Relaxed surfaces of FeMnB2 (Pmc21)

Miller indices refer to the conventional cell with roughly a = 3.0 Å, b = 4.1 Å, c = 5.5 Å. A slab's termination, or an adsorbate's site, needn't be the most stable one. Unless it was free, the lattice is the bulk crystal's, which may come from another functional.

A (102) slab (24 B, 12 Fe and 12 Mn atoms, net moment 51.6 μB), relaxed in r2SCAN with the first 16 atoms held:
48
Lattice="4.1062 0 0 0 8.0572 0 0 0 25.0602" pbc="T T F"
B 1.488 3.912 11.161
B 2.618 7.941 11.161
Mn 2.581 2.047 11.319
Mn 1.525 6.075 11.319
Fe 0.533 0.415 11.726
Fe 3.573 4.443 11.726
B 0.554 2.582 11.889
B 3.553 6.611 11.889
B 1.488 1.774 13.171
B 2.618 5.802 13.171
Mn 1.525 3.937 13.33
Mn 2.581 7.966 13.33
Fe 3.573 2.305 13.737
Fe 0.533 6.334 13.737
B 0.554 0.444 13.899
B 3.553 4.472 13.899
B 1.549 0.154 7.183
B 2.557 4.183 7.183
Mn 1.501 2.272 7.298
Mn 2.605 6.3 7.298
B 3.541 2.849 7.713
B 0.565 6.877 7.713
Fe 3.586 0.676 7.778
Fe 0.52 4.705 7.778
B 2.647 2.03 9.115
B 1.459 6.059 9.115
Mn 1.518 0.157 9.324
Mn 2.588 4.186 9.324
Fe 0.532 2.558 9.723
Fe 3.575 6.587 9.723
B 3.558 0.698 9.888
B 0.548 4.726 9.888
B 2.608 3.657 15.179
B 1.499 7.686 15.179
Mn 1.529 1.796 15.354
Mn 2.578 5.824 15.354
Fe 3.57 0.165 15.695
Fe 0.537 4.193 15.695
B 3.521 2.32 15.93
B 0.585 6.349 15.93
Mn 2.56 3.696 17.322
Mn 1.546 7.725 17.322
B 2.612 1.521 17.421
B 1.494 5.55 17.421
Fe 0.544 2.07 17.61
Fe 3.562 6.098 17.61
B 3.612 0.159 17.848
B 0.495 4.187 17.848

A (112) slab (24 B, 12 Fe and 12 Mn atoms, net moment 53.6 μB), relaxed in r2SCAN with the first 16 atoms held:
48
Lattice="5.0473 0 0 -1.6339 7.2984 0 0 0 24.3123" pbc="T T F"
Fe 2.907 3.546 10.751
B 3.744 5.547 10.888
B 4.551 2.19 11.132
Fe 0.433 6.789 11.22
Mn 0.387 4.165 11.291
B 2.938 1.477 11.375
B 2.13 5.409 11.629
Mn 4.587 0.114 11.755
Fe 1.201 1.983 12.557
B 2.037 3.985 12.694
B 2.845 0.628 12.938
Fe 3.774 5.227 13.026
Mn 3.728 2.603 13.097
B -0.403 7.213 13.181
B 0.423 3.847 13.435
Mn 1.247 5.85 13.561
B 3.789 1.356 7.3
Fe 1.388 6.659 7.337
B 2.954 5.289 7.562
Fe 0.419 2.59 7.682
B 1.404 4.578 7.744
Mn -1.3 7.283 7.699
B 2.135 1.228 7.808
Mn 2.973 3.207 8.163
Fe -0.417 5.128 8.87
B 0.386 7.133 9.065
B 1.221 3.752 9.308
Fe 3.747 1.069 9.465
Mn 2.088 5.739 9.517
B -0.416 3.063 9.567
B -1.21 6.97 9.817
Mn 1.251 1.679 9.942
Fe 4.556 0.41 14.343
B 0.33 2.424 14.488
Fe 2.07 3.65 14.77
B -0.491 6.341 14.758
Mn 2.051 1.045 14.883
B 2.919 5.649 15.001
B 3.797 2.256 15.278
Mn -0.48 4.288 15.466
Fe 1.19 6.178 16.099
B 3.68 0.858 16.47
Fe 0.445 2.07 16.536
B 2.715 4.804 16.558
B 1.174 4.078 16.735
Mn -1.296 6.771 16.746
B 2.041 0.71 17.011
Mn 2.823 2.742 17.132

A (021) slab (24 B, 12 Fe and 12 Mn atoms, net moment 54.3 μB), relaxed in r2SCAN with the first 16 atoms held:
48
Lattice="2.935 0 0 0 11.7773 0 0 0 24.8171" pbc="T T F"
B 0 1.771 10.989
B 0 4.751 11.086
Fe 0 6.944 11.289
Fe 0 9.901 11.326
Mn 1.468 0.287 11.58
Mn 1.468 3.241 11.608
B 1.468 5.434 11.829
B 1.468 8.406 11.904
B 0 8.375 12.913
B 0 11.356 13.01
Fe 0 1.771 13.214
Fe 0 4.729 13.25
Mn 1.468 6.891 13.504
Mn 1.468 9.846 13.532
B 1.468 0.261 13.753
B 1.468 3.233 13.829
B 0 0.323 7.312
B 0 3.291 7.304
Fe 0 8.491 7.519
B 1.468 3.923 7.627
Fe 0 5.4 7.608
Mn 1.468 1.725 7.708
Mn 1.468 10.705 7.724
B 1.468 6.976 7.998
B 0 6.932 9.022
B 0 9.948 9.139
Fe 0 0.316 9.446
Fe 0 3.27 9.436
Mn 1.468 5.438 9.652
Mn 1.468 8.417 9.665
B 1.468 10.604 9.923
B 1.468 1.822 9.96
B 0 3.187 14.848
B 0 6.191 14.918
Fe 0 11.312 15.124
Fe 0 8.378 15.173
Mn 1.468 4.667 15.399
Mn 1.468 1.733 15.451
B 1.468 6.837 15.695
B 1.468 9.849 15.816
B 0 9.866 16.777
Fe 0 3.312 17.056
Fe 0 6.037 17.057
B 0 1.173 17.355
Mn 1.468 11.401 17.362
B 1.468 4.679 17.51
Mn 1.468 8.277 17.457
B 1.468 1.807 17.592

A (111) slab (20 B, 10 Fe and 10 Mn atoms, net moment 44.2 μB), relaxed in r2SCAN with the first 14 atoms held:
40
Lattice="5.0473 0 0 1.7067 6.0135 0 0 0 24.7916" pbc="T T F"
B 3.764 0.208 10.585
Mn 3.728 4.933 10.635
B 2.845 3.002 11.077
B 1.231 2.394 11.523
Fe 0.361 0.453 11.971
B 5.378 5.182 12.028
Mn 2.88 1.208 12.295
Fe 4.541 3.232 12.498
Mn 2.021 3.985 12.827
B 3.764 5.274 12.776
B 1.138 2.054 13.269
B 4.572 1.446 13.714
B 3.671 4.234 14.219
Fe 5.408 5.519 14.163
B 4.623 4.204 7.254
B 2.086 1.1 7.672
Fe 3.762 2.373 7.727
Mn 1.23 3.103 7.9
B 0.426 1.092 8.186
Fe 3.027 5.153 8.164
Mn 5.391 5.853 8.37
B 4.587 3.931 8.965
B 2.914 3.362 9.338
B 0.315 0.121 9.774
Fe 2.052 1.39 9.812
Mn 4.588 2.135 10.103
Fe 1.207 4.191 10.326
Mn 1.167 0.25 14.47
Fe 2.841 2.299 14.669
Mn 5.372 3.061 14.991
B 2.076 4.324 15.026
B 4.497 1.102 15.471
B 2.833 0.52 15.826
Fe 3.739 4.586 16.379
B 1.949 3.349 16.581
Mn 6.132 5.349 16.737
Fe 1.163 1.383 16.759
B 5.367 3.333 17.125
Mn 3.654 2.075 17.232
B 2.61 0.219 17.513

A (121) slab (28 B, 14 Fe and 14 Mn atoms, net moment 63.5 μB), relaxed in r2SCAN with the first 24 atoms held:
56
Lattice="6.251 0 0 -2.7561 6.6123 0 0 0 24.5274" pbc="T T F"
Mn 1.949 3.118 10.382
Mn -1.866 4.789 10.359
B 4.017 0.083 10.63
B 0.203 1.787 10.566
B -0.15 3.523 10.75
B 2.286 5.24 10.668
Fe 4.349 2.199 10.92
Fe 1.913 0.522 10.95
Mn 5.763 0.208 11.968
Mn 0.571 5.149 11.991
B 2.639 2.115 12.239
B -1.175 3.818 12.176
B 3.664 0.659 12.278
B -1.528 5.554 12.359
Fe 2.971 4.23 12.529
Fe 0.535 2.553 12.56
Mn 1.949 0.568 13.6
Mn 4.385 2.239 13.577
B 1.261 4.146 13.848
B 3.698 5.849 13.785
B 2.286 2.69 13.887
B -0.15 0.973 13.968
Fe 1.593 6.261 14.138
Fe -0.843 4.584 14.169
Mn 0.84 0.775 7.112
Mn 1.951 5.735 7.153
B 0.278 4.308 7.406
B 5.031 1.201 7.462
B 4.032 2.618 7.472
B -0.215 5.921 7.526
Fe 1.952 3.136 7.823
Fe -1.855 4.682 7.799
Mn 3.297 1.039 8.659
Mn -0.445 2.76 8.675
B -1.186 6.349 8.947
B 2.649 4.671 9.015
B 1.239 1.496 9.121
B 3.673 3.186 9.093
Fe 5.739 0.182 9.347
Fe 0.527 5.104 9.403
Mn 3.018 4.273 15.135
Mn 0.583 2.598 15.197
B 5.072 1.261 15.42
B -0.13 6.2 15.446
B 0.902 4.72 15.493
B 4.722 3.015 15.593
Fe 0.509 0 15.826
Fe 2.971 1.705 15.773
Mn -0.807 4.698 16.814
Mn 1.614 6.27 16.806
B 3.768 3.39 17.005
B 2.262 0.197 17.061
B 1.304 1.594 17.082
Fe 1.638 3.648 17.23
B 3.271 5.003 17.152
Fe -0.671 2.11 17.311

A (110) slab (20 B, 10 Fe and 10 Mn atoms, net moment 44.9 μB), relaxed in r2SCAN:
40
Lattice="5.0473 0 0 0 5.5191 0 0 0 25.6048" pbc="T T F"
Mn 1.234 4.563 7.216
Fe 3.752 3.766 7.369
B 4.584 0.177 7.757
B 2.079 2.609 7.761
B 0.426 2.848 8.243
B 2.948 5.438 8.273
Fe 1.208 0.992 8.912
Mn 3.716 1.786 8.877
Fe 2.046 3.725 9.611
Mn 4.581 4.535 9.573
B 2.838 0.189 10.067
B 0.322 2.559 10.066
B 3.761 2.93 10.737
B 1.223 5.336 10.731
Fe 4.542 0.959 11.303
Mn 2.017 1.784 11.302
Fe 0.352 3.71 11.936
Mn 2.879 4.544 11.924
B 1.139 0.18 12.47
B 3.67 2.562 12.48
B 2.057 2.94 13.135
B 4.572 5.321 13.125
Fe 2.843 0.951 13.669
Mn 0.316 1.784 13.68
Fe 3.701 3.719 14.302
Mn 1.178 4.544 14.303
B 4.481 0.17 14.867
B 1.972 2.576 14.874
B 0.357 2.948 15.538
B 2.873 5.318 15.539
Fe 1.149 0.966 15.994
Mn 3.661 1.775 16.032
Fe 1.987 3.752 16.693
Mn 4.527 4.546 16.728
B 0.248 2.678 17.332
B 2.769 0.089 17.361
B 3.658 2.936 17.847
B 1.117 5.369 17.844
Fe 4.49 1.006 18.236
Mn 1.961 1.803 18.388

A (011) slab (16 B, 8 Fe and 8 Mn atoms, net moment 36.3 μB), relaxed in r2SCAN with the first 13 atoms held:
32
Lattice="2.935 0 0 0 6.8791 0 0 0 26.6578" pbc="T T F"
Fe 0 6.658 10.795
Fe 0 3.808 11.588
B 1.468 5.384 11.769
B 0 1.646 12.005
B 1.468 2.509 12.528
B 0 5.636 12.746
Mn 1.468 0.342 12.929
Mn 1.468 4.377 13.729
Fe 0 2.23 14.09
Fe 0 6.259 14.882
B 1.468 0.956 15.063
B 0 4.097 15.3
B 1.468 4.96 15.822
Mn 1.468 6.275 7.049
Fe 0 4.212 7.586
Fe 0 1.332 8.421
B 1.468 2.922 8.42
B 0 6.091 8.673
B 1.468 0.062 9.217
B 0 3.202 9.433
Mn 1.468 4.784 9.629
Mn 1.468 1.926 10.426
B 0 1.197 16.064
Mn 1.468 2.787 16.259
Mn 1.468 6.825 17.014
Fe 0 4.706 17.306
Fe 0 1.849 18.223
B 1.468 3.321 18.565
B 0 6.692 18.869
B 1.468 0.539 19.039
B 0 3.768 19.23
Mn 1.468 5.27 19.445

A (123) slab (36 B, 18 Fe and 18 Mn atoms, net moment 81.4 μB), relaxed in r2SCAN with the first 28 atoms held:
72
Lattice="7.1637 0 0 0.0513 7.4789 0 0 0 25.4772" pbc="T T F"
Mn 5.036 0.226 10.819
Mn 6.835 3.982 10.801
Fe 2.048 2.811 10.865
Fe 0.305 6.529 10.888
B 3.239 4.573 11.313
B 1.469 0.789 11.362
B 3.207 1.121 11.563
B 1.501 4.803 11.626
Mn 4.43 2.847 12.043
Fe 6.807 1.676 12.106
Fe 5.064 5.393 12.13
Mn 2.682 6.57 12.06
B 0.834 3.438 12.555
B 6.278 7.133 12.603
B 0.853 7.465 12.805
B 6.259 3.668 12.867
Fe 4.402 0.54 13.348
Mn 2.025 1.711 13.284
Mn 0.277 5.435 13.302
Fe 2.659 4.258 13.371
B 5.593 2.302 13.796
B 3.873 5.997 13.845
B 5.612 6.329 14.046
B 3.854 2.533 14.109
Mn 6.784 0.576 14.526
Mn 5.036 4.299 14.543
Fe 0.254 3.123 14.613
Fe 2.048 6.884 14.589
Fe 2.137 6.201 7.379
B 3.292 0.492 7.637
B 1.627 4.259 7.71
B 3.279 4.529 7.913
B 1.659 0.671 7.965
Mn 2.685 2.496 8.34
Mn 4.437 6.259 8.32
Fe 4.984 1.296 8.524
Fe 6.983 5.12 8.524
B 0.783 6.946 8.683
B 0.774 3.282 8.793
B 6.259 3.034 8.895
B 6.269 7.086 9.013
Mn 0.279 1.371 9.524
Fe 4.47 3.963 9.561
Mn 2.068 5.157 9.628
Fe 2.664 0.182 9.73
B 5.656 5.708 10.033
B 3.856 1.948 10.125
B 5.623 2.251 10.328
B 3.92 5.929 10.389
B 3.186 1.173 15.033
B 1.454 4.862 15.103
B 3.199 5.179 15.299
B 1.45 1.405 15.383
Fe 5.029 1.97 15.794
Fe 6.805 5.737 15.816
Mn 4.449 6.916 15.751
Mn 2.614 3.158 15.866
B 0.801 0.044 16.313
B 6.192 3.727 16.329
B 0.757 4.056 16.516
B 6.21 0.222 16.607
Fe 2.676 0.801 17.024
Fe 4.406 4.629 17
Mn 0.183 2.032 17.077
Mn 2.026 5.772 17.051
B 3.77 2.587 17.513
B 5.511 6.369 17.668
B 5.429 2.951 17.777
B 3.806 6.601 17.789
Mn 4.93 0.913 18.176
Mn 6.752 4.64 18.286
Fe 0.25 7.125 18.296

A (203) slab (36 B, 18 Fe and 18 Mn atoms, net moment 78.8 μB), relaxed in r2SCAN with the first 30 atoms held:
72
Lattice="4.1062 0 0 0 14.1199 0 0 0 24.9412" pbc="T T F"
Mn 1.525 6.628 10.43
Fe 0.533 9.059 10.492
B 1.488 4.465 10.582
B 3.553 7.239 10.918
Mn 2.581 2.641 11.004
Fe 3.573 5.071 11.065
B 2.618 0.477 11.155
B 0.554 3.252 11.491
Fe 0.533 1.083 11.639
Mn 1.525 12.773 11.578
B 1.488 10.609 11.729
B 3.553 13.384 12.065
Mn 2.581 8.786 12.151
Fe 3.573 11.216 12.213
B 2.618 6.622 12.303
B 0.554 9.397 12.639
Mn 1.525 4.798 12.725
Fe 0.533 7.228 12.786
B 1.488 2.634 12.876
B 3.553 5.409 13.212
Mn 2.581 0.811 13.298
Fe 3.573 3.241 13.36
B 2.618 12.767 13.45
B 0.554 1.422 13.786
Mn 1.525 10.943 13.872
Fe 0.533 13.373 13.933
B 1.488 8.779 14.023
Mn 2.581 6.955 14.446
B 3.553 11.554 14.359
Fe 3.573 9.386 14.507
B 1.578 0.063 7.26
Mn 2.606 12.352 7.572
Fe 3.537 0.668 7.694
B 2.553 10.267 7.757
B 0.557 12.982 7.9
Mn 1.503 8.409 8.137
B 1.552 6.306 8.321
Fe 0.521 10.867 8.28
B 3.544 9.032 8.467
Mn 2.612 4.445 8.707
B 2.629 2.319 8.847
Fe 3.586 6.904 8.838
B 0.574 5.065 9.049
Mn 1.515 0.497 9.28
Fe 0.533 2.941 9.403
B 1.454 12.424 9.41
B 3.569 1.114 9.763
Mn 2.589 10.604 9.876
Fe 3.568 13.039 9.932
B 2.647 8.443 9.97
B 0.545 11.224 10.36
B 2.603 4.796 14.587
Mn 1.523 2.976 15.016
Fe 0.541 5.406 15.019
B 0.586 7.564 14.952
B 1.491 0.78 15.199
B 3.514 3.594 15.515
Fe 3.566 1.392 15.63
Mn 2.581 13.091 15.608
B 2.619 10.964 15.967
Mn 1.55 9.128 16.142
Fe 0.547 11.524 16.076
B 0.55 13.651 16.087
B 1.497 7.01 16.542
B 3.62 9.693 16.607
Mn 2.558 5.185 16.689
Fe 3.567 7.57 16.655
B 2.577 3.085 17.092
Fe 0.536 3.634 17.191
B 0.494 5.73 17.156
Mn 1.511 1.221 17.303
B 3.65 1.914 17.663

A (103) slab (28 B, 14 Fe and 14 Mn atoms, net moment 60.4 μB), relaxed in r2SCAN with the first 20 atoms held:
56
Lattice="4.1062 0 0 0 10.3918 0 0 0 25.275" pbc="T T F"
B 0.554 7.006 10.92
Mn 1.525 0.151 11.037
Fe 3.573 8.863 11.12
B 2.618 2.012 11.243
B 3.553 0.566 11.699
Mn 2.581 4.104 11.816
Fe 0.533 2.424 11.9
B 1.488 5.964 12.022
B 0.554 4.519 12.479
Mn 1.525 8.056 12.596
Fe 3.573 6.376 12.679
B 2.618 9.917 12.801
B 3.553 8.471 13.258
Mn 2.581 1.617 13.375
Fe 0.533 10.329 13.459
B 1.488 3.478 13.581
B 0.554 2.032 14.037
Fe 3.573 3.89 14.238
Mn 1.525 5.569 14.155
B 2.618 7.43 14.36
Mn 2.666 1.338 7.23
B 1.552 3.136 7.419
B 0.618 1.739 7.785
Mn 1.513 5.157 7.949
Fe 3.591 3.526 8.131
B 2.555 7.037 8.178
B 3.545 5.627 8.439
B 1.442 0.522 8.747
Mn 2.583 9.065 8.718
Fe 0.513 7.408 8.871
B 0.542 9.497 9.27
Mn 1.529 2.665 9.533
Fe 3.591 0.983 9.592
B 2.643 4.54 9.674
B 3.565 3.07 10.161
Mn 2.587 6.602 10.285
Fe 0.53 4.927 10.362
B 1.466 8.47 10.449
B 3.535 5.968 14.813
Mn 2.577 9.503 14.932
Fe 0.54 7.837 14.957
B 1.504 0.972 15.119
B 0.579 9.894 15.582
Fe 3.595 1.363 15.714
Mn 1.543 3.08 15.738
B 2.593 4.951 16.02
Mn 2.555 7.034 16.449
Fe 0.522 5.371 16.468
B 3.479 3.547 16.566
B 1.503 8.799 16.916
B 0.505 7.382 17.078
Mn 1.56 0.509 17.207
Fe 3.582 9.28 17.176
B 2.668 2.29 17.506
B 3.608 0.869 17.827
Fe 0.609 2.636 17.92

A (113) slab (32 B, 16 Fe and 16 Mn atoms, net moment 71.2 μB), relaxed in r2SCAN with the first 24 atoms held:
64
Lattice="5.0473 0 0 0.0728 9.0429 0 0 0 25.7138" pbc="T T F"
Mn 2.094 4.704 10.707
Fe 2.14 7.289 11.161
B 3.837 5.855 11.287
Fe 2.907 2.313 11.512
B 4.551 0.909 11.615
B 2.938 0.161 11.71
Mn 4.66 7.793 11.81
B 3.744 4.247 12.046
Mn 0.387 2.812 12.164
Fe 0.433 5.398 12.619
B 2.13 3.964 12.744
Fe 1.201 0.422 12.969
B 2.917 8.06 13.072
B 1.304 7.312 13.167
Mn 2.953 5.901 13.268
B 2.037 2.355 13.503
Mn 3.728 0.921 13.622
Fe 3.774 3.506 14.076
B 0.423 2.072 14.202
Fe 4.614 7.573 14.427
B 1.211 6.169 14.529
B 4.644 5.421 14.625
Mn 1.247 4.01 14.725
B 0.33 0.464 14.96
B 4.667 6.608 7.325
B 3.11 5.952 7.436
Fe 3.11 8.009 7.355
Mn 4.693 4.462 7.484
B 3.8 0.908 7.692
Mn 0.416 8.51 7.819
B 2.143 0.671 8.187
Fe 0.402 2.012 8.363
B 2.839 4.654 8.485
Fe 1.295 6.168 8.606
B 1.309 3.904 8.735
Mn 2.968 2.54 8.883
B 2.1 8.085 9.125
Mn 3.803 6.643 9.347
Fe 3.746 0.17 9.76
B 0.506 7.762 9.832
B 1.224 2.807 10.142
Fe 4.617 4.212 10.075
B 4.627 2.076 10.272
Mn 1.246 0.663 10.35
B 0.423 6.137 10.589
Mn 2.114 8.062 15.097
Fe 2.068 1.608 15.46
B 3.773 0.168 15.669
Fe 2.908 5.667 15.864
B 4.547 4.246 15.985
B 2.922 3.503 16.068
Mn 4.559 2.082 16.284
Mn 0.412 6.184 16.523
B 3.774 7.616 16.478
Fe 0.5 8.756 16.878
Fe 1.187 3.763 17.236
B 2.124 7.304 17.245
B 2.705 2.356 17.435
B 1.173 1.605 17.484
Mn 2.839 0.248 17.591
Mn 3.687 4.204 18.002
B 1.974 5.691 17.958
Fe 3.844 6.61 18.321
B 0.382 5.233 18.427

A (101) slab (16 B, 8 Fe and 8 Mn atoms, net moment 35.6 μB), relaxed in r2SCAN with the first 12 atoms held:
32
Lattice="4.1062 0 0 0 6.251 0 0 0 24.2598" pbc="T T F"
B 2.618 6.101 10.277
Fe 0.533 0.535 10.641
Mn 1.525 4.385 11.027
B 3.553 5.076 11.394
B 1.488 2.286 11.573
Fe 3.573 2.971 11.937
Mn 2.581 0.571 12.323
B 0.554 1.261 12.69
B 2.618 4.723 12.869
Fe 0.533 5.408 13.233
Mn 1.525 3.007 13.618
B 3.553 3.698 13.985
Mn 2.619 3.274 7.211
B 0.569 3.913 7.543
B 2.548 1.236 7.731
Fe 0.523 1.921 8.146
Mn 1.487 5.709 8.379
B 3.521 0.173 8.695
B 1.495 3.652 8.998
Fe 3.576 4.363 9.342
Mn 2.588 1.944 9.767
B 0.547 2.638 10.123
B 1.495 0.912 14.146
Fe 3.568 1.595 14.467
Mn 2.583 5.444 14.929
B 0.543 6.132 15.248
B 2.652 3.387 15.585
Fe 0.586 4.077 15.803
Mn 1.538 1.642 16.153
B 3.626 2.315 16.533
B 1.467 5.88 16.721
Fe 3.522 0.3 16.939
